Relaxed crystal structures

Sr3Ta3Ni4 (R-3m), relaxed in r2SCAN:
{"group": "R-3m", "cell": {"a": 4.289, "c": 50.489}, "sites": [["Sr", "3a", 0, 0, 0], ["Sr", "6c", 0, 0, 0.0788], ["Ta", "3b", 0, 0, 0.5], ["Ta", "6c", 0, 0, 0.1426], ["Ni", "6c", 0, 0, 0.1977], ["Ni", "6c", 0, 0, 0.4519]]}

Sr3Ta3Ni4 (Cmcm), relaxed in r2SCAN:
{"group": "Cmcm", "cell": {"a": 4.425, "b": 221.216, "c": 4.428}, "sites": [["Ni", "4c", 0, 0.003, 0.25], ["Ni", "4c", 0.5, 0.003, 0.75], ["Ta", "4c", 0, 0.0089, 0.75], ["Ta", "4c", 0.5, 0.0089, 0.25], ["Ta", "4c", 0, 0.0173, 0.25], ["Ta", "4c", 0.5, 0.0173, 0.75], ["Ni", "4c", 0, 0.0232, 0.75], ["Ni", "4c", 0.5, 0.0232, 0.25], ["Ni", "4c", 0, 0.0292, 0.25], ["Ni", "4c", 0.5, 0.0292, 0.75], ["Ta", "4c", 0, 0.0351, 0.75], ["Ta", "4c", 0.5, 0.0351, 0.25], ["Ni", "4c", 0, 0.041, 0.25], ["Ni", "4c", 0.5, 0.041, 0.75], ["Ni", "4c", 0, 0.047, 0.75], ["Ni", "4c", 0.5, 0.047, 0.25], ["Ta", "4c", 0, 0.0529, 0.25], ["Ta", "4c", 0.5, 0.0529, 0.75], ["Ta", "4c", 0, 0.0613, 0.75], ["Ta", "4c", 0.5, 0.0613, 0.25], ["Ni", "4c", 0, 0.0672, 0.25], ["Ni", "4c", 0.5, 0.0673, 0.75], ["Ni", "4c", 0, 0.0731, 0.75], ["Ni", "4c", 0.5, 0.0731, 0.25], ["Ta", "4c", 0, 0.079, 0.25], ["Ta", "4c", 0.5, 0.0792, 0.75], ["Ni", "4c", 0, 0.0848, 0.75], ["Ni", "4c", 0.5, 0.0847, 0.25], ["Sr", "4c", 0, 0.095, 0.25], ["Sr", "4c", 0.5, 0.1097, 0.75], ["Sr", "4c", 0, 0.1231, 0.25], ["Sr", "4c", 0.5, 0.1365, 0.75], ["Sr", "4c", 0, 0.1498, 0.25], ["Sr", "4c", 0.5, 0.1632, 0.75], ["Sr", "4c", 0, 0.1765, 0.25], ["Sr", "4c", 0.5, 0.1898, 0.75], ["Sr", "4c", 0, 0.2032, 0.25], ["Sr", "4c", 0.5, 0.2166, 0.75], ["Sr", "4c", 0, 0.2299, 0.25], ["Sr", "4c", 0.5, 0.2433, 0.75]]}

Sr3Ta3Ni4 (Pbcm), relaxed in r2SCAN:
{"group": "Pbcm", "cell": {"a": 65.847, "b": 6.246, "c": 4.866}, "sites": [["Sr", "4d", 0.1071, 0.0032, 0.25], ["Sr", "4d", 0.1619, 0.4996, 0.25], ["Sr", "4d", 0.2143, -0.0001, 0.25], ["Sr", "4d", 0.2667, 0.5001, 0.25], ["Sr", "4d", 0.319, -0.0005, 0.25], ["Sr", "4d", 0.3737, 0.5045, 0.25], ["Ta", "4d", 0.0083, 0.9097, 0.25], ["Ta", "4d", 0.0376, 0.5947, 0.25], ["Ta", "4d", 0.0551, 0.0857, 0.25], ["Ta", "4d", 0.4263, 0.5863, 0.25], ["Ta", "4d", 0.4421, 0.0994, 0.25], ["Ta", "4d", 0.4725, 0.4229, 0.25], ["Ni", "4c", 0.0239, 0.25, 0], ["Ni", "4c", 0.4101, 0.25, 0], ["Ni", "4c", 0.5039, 0.25, 0], ["Ni", "4c", 0.5419, 0.25, 0], ["Ni", "4c", 0.9301, 0.25, 0], ["Ni", "4d", 0.0751, 0.4142, 0.25], ["Ni", "4d", 0.406, 0.9118, 0.25], ["Ni", "4d", 0.4804, 0.0179, 0.25]]}
